Relaxed structures from a DFT study of Ti substituting for Si at the (113) twin boundary in C54 TiSi2

They can include metastable forms and reference structures, such as a clean host or a free molecule. Learned potentials proposed many of the starting structures, and made any amorphous part.

A periodic cell (Si95Ti49), relaxed in r2SCAN with the first 20 atoms held:
144
Lattice="9.5151 0 0 3.6002 7.5218 0 0 0 28.5201" pbc="T T T"
Si 4.846 6.03 0.62
Si 9.604 6.03 0.62
Si 2.332 2.714 0.798
Si 7.089 2.714 0.798
Si 7.17 7.119 0.988
Si 11.927 7.119 0.988
Ti 4.736 3.611 1.325
Ti 9.494 3.611 1.325
Ti 1.089 0.76 1.959
Ti 5.847 0.76 1.959
Si 5.851 3.106 26.731
Si 10.609 3.106 26.731
Si 4.641 5.986 26.879
Si 9.398 5.986 26.879
Ti 3.598 1.864 27.319
Ti 8.355 1.864 27.319
Si 1.187 0.91 28.019
Si 5.945 0.91 28.019
Ti 2.397 4.916 28.019
Ti 7.155 4.916 28.019
Si 2.342 4.87 2.133
Si 7.101 4.87 2.132
Si 3.521 1.899 2.764
Si 8.277 1.902 2.767
Si 4.783 5.928 3.016
Si 9.543 5.927 3.015
Si 5.919 3.081 3.51
Si 10.676 3.08 3.513
Ti 7.129 7.059 3.667
Ti 11.887 7.06 3.671
Ti 3.52 4.171 4.309
Ti 8.277 4.172 4.308
Si 1.114 0.726 4.503
Si 5.87 0.727 4.493
Si 5.913 5.336 5.133
Si 10.671 5.335 5.13
Si 3.548 1.82 5.271
Si 8.319 1.826 5.276
Si 8.334 6.447 5.85
Si 3.575 6.446 5.854
Ti 5.91 2.969 6.048
Ti 10.667 2.969 6.051
Ti 7.086 0.075 6.631
Ti 2.322 0.072 6.662
Si 3.51 4.133 6.851
Si 8.265 4.138 6.851
Si 4.675 1.218 7.421
Si 9.434 1.23 7.459
Si 5.96 5.228 7.62
Si 10.713 5.24 7.621
Si 2.364 2.336 8.176
Si 7.126 2.339 8.177
Ti 3.557 6.387 8.398
Ti 8.293 6.391 8.399
Ti 4.724 3.491 9.003
Ti 9.479 3.493 8.998
Si 7.063 0.031 9.164
Si 2.268 0.04 9.263
Si 7.052 4.637 9.807
Si 2.337 4.656 9.795
Si 4.747 1.117 9.926
Si 9.522 1.147 9.992
Si 9.548 5.74 10.528
Si 4.77 5.754 10.6
Ti 2.33 2.325 10.69
Ti 7.078 2.297 10.71
Ti 7.208 6.784 11.316
Ti 11.854 6.858 11.295
Si 4.701 3.434 11.564
Si 9.508 3.46 11.569
Si 5.917 0.501 12.041
Ti 1.249 0.392 12.275
Si 2.398 4.479 12.376
Si 7.22 4.401 12.527
Si 3.637 1.532 12.613
Si 8.45 1.568 12.621
Ti 9.433 5.744 13.109
Ti 4.679 5.479 13.176
Si 11.992 6.678 13.735
Ti 5.93 2.542 13.756
Ti 10.735 2.7 13.794
Si 6.886 6.671 13.758
Si 8.188 1.437 14.909
Si 3.621 1.478 14.91
Si 1.21 0.349 15.119
Si 6.126 4.735 15.077
Si 10.798 4.848 15.056
Si 5.948 0.3 15.304
Ti 3.658 3.882 15.611
Ti 8.434 3.826 15.652
Ti 7.317 6.729 16.218
Ti 12.069 6.727 16.222
Si 1.298 2.633 16.385
Si 6.055 2.59 16.418
Si 4.883 5.591 17.024
Si 9.618 5.601 17.033
Si 3.596 1.566 17.298
Si 8.356 1.564 17.292
Si 2.467 4.422 17.783
Si 7.216 4.425 17.787
Ti 1.252 0.434 17.895
Ti 6.009 0.435 17.965
Ti 4.855 3.336 18.58
Ti 9.614 3.328 18.569
Si 7.268 6.775 18.766
Si 12.012 6.768 18.765
Si 2.455 2.168 19.398
Si 7.221 2.179 19.401
Si 4.813 5.692 19.532
Si 9.571 5.683 19.538
Si 4.785 1.074 20.12
Si 9.552 1.063 20.097
Ti 2.45 4.544 20.318
Ti 7.206 4.546 20.326
Ti 6.036 7.446 20.903
Ti 10.793 7.447 20.901
Si 4.844 3.39 21.12
Si 9.603 3.383 21.115
Si 3.678 6.302 21.689
Si 8.436 6.304 21.694
Si 2.396 2.286 21.891
Si 7.155 2.286 21.892
Si 5.978 5.194 22.447
Si 10.734 5.191 22.442
Ti 4.8 1.136 22.661
Ti 9.559 1.134 22.653
Ti 3.618 4.054 23.261
Ti 8.375 4.054 23.259
Si 6.047 7.503 23.447
Si 10.806 7.501 23.445
Si 6.017 2.894 24.071
Si 10.772 2.892 24.069
Si 3.584 6.424 24.207
Si 8.343 6.422 24.209
Si 3.563 1.792 24.782
Si 8.321 1.791 24.779
Ti 6.009 5.243 24.982
Ti 10.767 5.242 24.98
Ti 1.21 0.692 25.586
Ti 5.968 0.692 25.586
Si 3.621 4.055 25.83
Si 8.38 4.054 25.83
Si 7.16 7.055 26.373
Si 11.917 7.054 26.373

A periodic cell (Si95Ti49), relaxed in r2SCAN with the first 20 atoms held:
144
Lattice="9.5151 0 0 3.6002 7.5218 0 0 0 28.5201" pbc="T T T"
Si 4.846 6.03 0.62
Si 9.604 6.03 0.62
Si 2.332 2.714 0.798
Si 7.089 2.714 0.798
Si 7.17 7.119 0.988
Si 11.927 7.119 0.988
Ti 4.736 3.611 1.325
Ti 9.494 3.611 1.325
Ti 1.089 0.76 1.959
Ti 5.847 0.76 1.959
Si 5.851 3.106 26.731
Si 10.609 3.106 26.731
Si 4.641 5.986 26.879
Si 9.398 5.986 26.879
Ti 3.598 1.864 27.319
Ti 8.355 1.864 27.319
Si 1.187 0.91 28.019
Si 5.945 0.91 28.019
Ti 2.397 4.916 28.019
Ti 7.155 4.916 28.019
Si 2.345 4.868 2.13
Si 7.102 4.867 2.131
Si 3.522 1.892 2.759
Si 8.279 1.894 2.76
Si 4.788 5.923 3.013
Si 9.543 5.924 3.011
Si 5.925 3.07 3.506
Si 10.682 3.071 3.504
Ti 7.135 7.051 3.668
Ti 11.893 7.053 3.663
Ti 3.528 4.158 4.299
Ti 8.284 4.159 4.301
Si 1.12 0.719 4.49
Si 5.88 0.715 4.493
Si 5.923 5.316 5.122
Si 10.683 5.317 5.107
Si 3.568 1.81 5.265
Si 8.324 1.81 5.265
Si 3.59 6.429 5.832
Si 8.348 6.425 5.841
Ti 5.925 2.949 6.045
Ti 10.683 2.954 6.04
Ti 2.341 0.049 6.622
Ti 7.1 0.051 6.633
Si 3.529 4.116 6.836
Si 8.275 4.11 6.84
Si 4.695 1.194 7.421
Si 9.454 1.204 7.422
Si 5.969 5.215 7.615
Si 10.701 5.218 7.584
Si 2.398 2.305 8.153
Si 7.151 2.303 8.168
Ti 3.565 6.373 8.369
Ti 8.326 6.365 8.389
Ti 4.751 3.447 8.977
Ti 9.496 3.46 8.977
Si 2.308 0.006 9.163
Si 10.697 7.502 9.198
Si 2.329 4.612 9.694
Si 7.099 4.615 9.795
Si 4.791 1.073 9.934
Si 9.525 1.086 9.939
Si 4.782 5.742 10.5
Si 9.539 5.733 10.544
Ti 2.35 2.239 10.684
Ti 7.105 2.265 10.697
Ti 7.13 6.822 11.298
Ti 11.922 6.824 11.372
Si 4.787 3.447 11.537
Si 9.465 3.453 11.541
Si 2.494 4.355 12.075
Si 6 0.426 12.159
Si 1.168 0.508 12.207
Si 7.224 4.413 12.455
Si 3.769 1.51 12.564
Si 8.469 1.572 12.604
Ti 4.699 5.652 13.038
Ti 9.464 5.617 13.119
Ti 5.954 2.579 13.73
Si 7.061 6.654 13.713
Ti 10.756 2.845 13.755
Si 11.862 5.634 13.956
Si 3.487 1.533 14.828
Si 8.293 1.476 14.859
Si 1.145 0.502 14.95
Si 5.981 4.798 15.015
Si 6.162 0.186 15.131
Ti 3.612 3.946 15.621
Ti 8.262 3.863 15.58
Ti 10.348 5.25 15.862
Ti 7.247 6.771 16.144
Ti 12.313 6.867 16.219
Si 5.877 2.482 16.297
Si 10.751 2.711 16.341
Si 4.923 5.592 17.082
Si 3.513 1.62 17.212
Si 8.29 1.63 17.267
Si 6.958 4.094 17.747
Si 8.749 5.531 17.696
Si 2.443 4.529 17.804
Ti 5.986 0.417 17.918
Ti 1.192 0.503 17.884
Ti 4.759 3.349 18.556
Ti 9.589 3.351 18.591
Si 7.113 6.963 18.726
Si 11.953 6.814 18.762
Si 7.188 2.146 19.424
Si 2.432 2.187 19.392
Si 4.787 5.691 19.57
Si 9.68 5.627 19.806
Si 4.79 1.073 20.106
Si 9.528 1.071 20.111
Ti 2.457 4.55 20.336
Ti 7.21 4.559 20.3
Ti 6.017 7.459 20.907
Ti 10.79 7.49 20.933
Si 4.846 3.392 21.114
Si 9.598 3.362 21.154
Si 3.663 6.319 21.71
Si 8.378 6.333 21.72
Si 2.386 2.295 21.896
Si 7.133 2.321 21.91
Si 5.971 5.196 22.437
Si 10.729 5.198 22.462
Ti 9.547 1.147 22.663
Ti 4.795 1.154 22.659
Ti 3.612 4.062 23.261
Ti 8.368 4.069 23.272
Si 6.043 7.509 23.452
Si 10.802 7.509 23.464
Si 6.01 2.901 24.086
Si 10.771 2.895 24.084
Si 3.579 6.428 24.219
Si 8.34 6.432 24.227
Si 3.56 1.798 24.784
Si 8.316 1.8 24.787
Ti 10.763 5.248 24.986
Ti 6.006 5.252 24.978
Ti 1.206 0.696 25.588
Ti 5.963 0.698 25.59
Si 3.619 4.058 25.832
Si 8.376 4.058 25.836
Si 7.155 7.057 26.382
Si 11.913 7.056 26.382

A slab (Si95Ti49), relaxed in r2SCAN with the first 20 atoms held:
144
Lattice="9.5151 0 0 3.6002 7.5218 0 0 0 40.75" pbc="T T F"
Si 5.832 3.123 18.405
Si 10.589 3.123 18.405
Si 4.633 6.003 18.535
Si 9.391 6.003 18.535
Ti 3.577 1.875 18.972
Ti 8.335 1.875 18.972
Si 1.158 0.936 19.682
Si 5.915 0.936 19.682
Ti 2.395 4.929 19.682
Ti 7.152 4.929 19.682
Si 4.847 6.037 20.796
Si 9.605 6.037 20.796
Si 2.337 2.722 20.983
Si 7.095 2.722 20.983
Si 7.171 7.128 21.169
Si 11.928 7.128 21.169
Ti 4.743 3.61 21.492
Ti 9.501 3.61 21.492
Ti 1.103 0.764 22.145
Ti 5.861 0.764 22.145
Si 3.758 1.553 6.436
Si 6.078 4.725 6.45
Si 7.947 1.494 6.551
Si 4.66 6.553 6.769
Si 5.817 0.383 7.076
Ti 1.157 1.642 7.226
Ti 8.309 3.858 7.302
Ti 3.737 3.955 7.257
Si 10.794 4.222 7.458
Ti 7.096 6.815 7.825
Si 5.972 2.692 7.933
Ti 11.926 6.731 7.856
Si 9.405 5.78 8.569
Si 3.409 1.687 8.838
Si 8.489 1.537 8.894
Si 4.969 5.505 8.868
Si 7.173 4.45 9.434
Si 2.527 4.5 9.495
Ti 5.959 0.515 9.637
Ti 1.236 0.396 9.663
Ti 9.606 3.382 10.134
Ti 4.824 3.338 10.217
Si 7.234 6.826 10.41
Si 11.97 6.804 10.402
Si 2.417 2.211 11.037
Si 7.235 2.233 11.004
Si 9.539 5.732 11.141
Si 4.739 5.697 11.274
Si 4.746 1.106 11.774
Si 9.506 1.103 11.758
Ti 2.396 4.579 11.981
Ti 7.184 4.584 11.972
Ti 10.761 7.489 12.545
Ti 5.995 7.485 12.56
Si 9.564 3.428 12.731
Si 4.817 3.417 12.778
Si 8.414 6.337 13.334
Si 3.616 6.334 13.376
Si 2.359 2.323 13.543
Si 7.117 2.329 13.523
Si 5.951 5.222 14.098
Si 10.691 5.22 14.096
Ti 4.768 1.169 14.31
Ti 9.522 1.172 14.304
Ti 3.591 4.079 14.922
Ti 8.348 4.081 14.907
Si 2.418 0.008 15.101
Si 7.174 0.014 15.096
Si 5.996 2.914 15.719
Si 10.746 2.915 15.719
Si 3.564 6.445 15.876
Si 8.313 6.448 15.859
Si 3.535 1.815 16.438
Si 8.296 1.813 16.436
Ti 5.989 5.262 16.634
Ti 10.745 5.263 16.63
Ti 1.19 0.714 17.245
Ti 5.946 0.714 17.244
Si 3.606 4.073 17.488
Si 8.364 4.074 17.484
Si 7.144 7.066 18.031
Si 11.899 7.068 18.029
Si 2.36 4.873 22.313
Si 7.117 4.873 22.313
Si 3.531 1.902 22.946
Si 8.288 1.903 22.947
Si 4.798 5.928 23.192
Si 9.555 5.929 23.192
Si 5.938 3.076 23.69
Si 10.696 3.076 23.69
Ti 7.149 7.059 23.85
Ti 11.907 7.059 23.849
Ti 3.537 4.167 24.487
Ti 8.294 4.167 24.487
Si 1.135 0.722 24.681
Si 5.893 0.722 24.681
Si 5.936 5.321 25.294
Si 10.694 5.322 25.294
Si 3.59 1.814 25.456
Si 8.348 1.814 25.456
Si 3.602 6.434 26.025
Si 8.36 6.434 26.025
Ti 5.945 2.955 26.239
Ti 10.703 2.955 26.238
Ti 2.354 0.064 26.827
Ti 7.111 0.064 26.827
Si 3.538 4.113 27.023
Si 8.295 4.113 27.023
Si 4.709 1.211 27.62
Si 9.467 1.211 27.62
Si 5.957 5.232 27.771
Si 10.714 5.232 27.771
Si 2.409 2.305 28.387
Si 7.167 2.305 28.387
Ti 3.585 6.38 28.567
Ti 8.342 6.38 28.567
Ti 4.761 3.462 29.155
Ti 9.519 3.462 29.155
Si 5.947 7.505 29.391
Si 10.704 7.505 29.391
Si 2.344 4.603 29.873
Si 7.101 4.603 29.873
Si 4.793 1.081 30.144
Si 9.551 1.081 30.144
Si 4.757 5.742 30.722
Si 9.515 5.742 30.722
Ti 2.426 2.243 30.959
Ti 7.183 2.243 30.959
Ti 7.085 6.908 31.614
Ti 11.842 6.908 31.614
Si 4.836 3.434 31.695
Si 9.593 3.433 31.695
Si 2.541 4.46 32.239
Si 7.298 4.46 32.239
Si 1.028 0.502 32.33
Si 5.786 0.502 32.331
Si 3.875 1.882 33.248
Si 8.632 1.882 33.248
Ti 4.72 5.644 33.245
Ti 9.477 5.644 33.245
Ti 1.471 2.779 33.714
Ti 6.228 2.779 33.714
Si 7.047 5.504 34.253
Si 11.805 5.504 34.253

A slab (Si95Ti49), relaxed in r2SCAN with the first 20 atoms held:
144
Lattice="9.5151 0 0 3.6002 7.5218 0 0 0 40.75" pbc="T T F"
Si 5.832 3.123 18.405
Si 10.589 3.123 18.405
Si 4.633 6.003 18.535
Si 9.391 6.003 18.535
Ti 3.577 1.875 18.972
Ti 8.335 1.875 18.972
Si 1.158 0.936 19.682
Si 5.915 0.936 19.682
Ti 2.395 4.929 19.682
Ti 7.152 4.929 19.682
Si 4.847 6.037 20.796
Si 9.605 6.037 20.796
Si 2.337 2.722 20.983
Si 7.095 2.722 20.983
Si 7.171 7.128 21.169
Si 11.928 7.128 21.169
Ti 4.743 3.61 21.492
Ti 9.501 3.61 21.492
Ti 1.103 0.764 22.145
Ti 5.861 0.764 22.145
Si 4.019 1.337 6.363
Si 8.642 1.395 6.52
Si 5.944 4.957 6.583
Si 10.68 4.841 6.692
Ti 1.598 0.404 6.878
Si 6.2 0.538 7.076
Ti 3.596 3.834 7.213
Ti 8.34 3.851 7.258
Ti 7.352 6.701 7.868
Ti 11.945 6.755 7.866
Si 10.684 2.697 8.034
Si 5.938 2.774 7.961
Si 4.812 5.72 8.552
Si 9.6 5.643 8.676
Si 3.51 1.579 8.772
Si 8.35 1.603 8.886
Si 2.376 4.465 9.387
Si 7.125 4.461 9.424
Ti 1.199 0.484 9.634
Ti 5.944 0.487 9.639
Ti 4.774 3.356 10.188
Ti 9.562 3.366 10.246
Si 7.211 6.81 10.418
Si 11.961 6.818 10.408
Si 2.429 2.221 11.007
Si 7.165 2.226 11.016
Si 4.761 5.722 11.136
Si 9.51 5.72 11.19
Si 4.721 1.115 11.771
Si 9.489 1.118 11.774
Ti 2.409 4.577 11.957
Ti 7.167 4.577 11.973
Ti 5.981 7.483 12.547
Ti 10.743 7.487 12.545
Si 4.806 3.424 12.759
Si 9.563 3.424 12.783
Si 3.638 6.332 13.33
Si 8.387 6.338 13.346
Si 2.357 2.323 13.526
Si 7.118 2.324 13.532
Si 5.937 5.221 14.091
Si 10.702 5.223 14.091
Ti 4.762 1.171 14.308
Ti 9.524 1.163 14.313
Ti 3.584 4.08 14.916
Ti 8.338 4.084 14.921
Si 2.415 0.013 15.096
Si 7.171 0.014 15.094
Si 5.987 2.915 15.717
Si 10.743 2.916 15.718
Si 3.558 6.45 15.856
Si 8.318 6.451 15.861
Si 3.534 1.815 16.438
Si 8.291 1.816 16.437
Ti 5.987 5.264 16.628
Ti 10.744 5.263 16.628
Ti 1.186 0.714 17.244
Ti 5.944 0.714 17.244
Si 3.604 4.074 17.485
Si 8.362 4.074 17.487
Si 7.142 7.068 18.028
Si 11.901 7.067 18.025
Si 2.359 4.873 22.314
Si 7.116 4.873 22.314
Si 3.53 1.902 22.947
Si 8.288 1.902 22.947
Si 4.797 5.928 23.193
Si 9.554 5.929 23.193
Si 5.938 3.076 23.69
Si 10.695 3.076 23.69
Ti 7.148 7.059 23.85
Ti 11.906 7.059 23.85
Ti 3.536 4.167 24.488
Ti 8.294 4.167 24.488
Si 1.134 0.722 24.682
Si 5.892 0.722 24.682
Si 5.935 5.321 25.295
Si 10.692 5.321 25.295
Si 3.589 1.813 25.456
Si 8.346 1.813 25.456
Si 3.601 6.433 26.025
Si 8.359 6.433 26.025
Ti 5.944 2.954 26.239
Ti 10.701 2.954 26.239
Ti 2.352 0.063 26.827
Ti 7.11 0.063 26.827
Si 3.536 4.113 27.024
Si 8.294 4.112 27.024
Si 4.707 1.21 27.621
Si 9.465 1.21 27.621
Si 5.955 5.232 27.771
Si 10.712 5.232 27.771
Si 2.407 2.305 28.388
Si 7.165 2.305 28.387
Ti 3.583 6.38 28.567
Ti 8.34 6.38 28.567
Ti 4.759 3.462 29.156
Ti 9.517 3.462 29.156
Si 5.944 7.504 29.391
Si 10.702 7.504 29.391
Si 2.341 4.603 29.873
Si 7.099 4.603 29.873
Si 4.791 1.08 30.145
Si 9.548 1.08 30.145
Si 4.755 5.741 30.723
Si 9.512 5.741 30.723
Ti 2.423 2.243 30.959
Ti 7.181 2.243 30.959
Ti 7.082 6.908 31.614
Ti 11.84 6.908 31.614
Si 4.833 3.433 31.696
Si 9.59 3.433 31.696
Si 2.538 4.46 32.24
Si 7.295 4.46 32.24
Si 1.026 0.501 32.331
Si 5.784 0.501 32.331
Si 3.872 1.881 33.248
Si 8.63 1.881 33.249
Ti 4.716 5.643 33.245
Ti 9.474 5.643 33.245
Ti 1.468 2.778 33.714
Ti 6.226 2.778 33.714
Si 7.044 5.503 34.254
Si 11.802 5.503 34.254
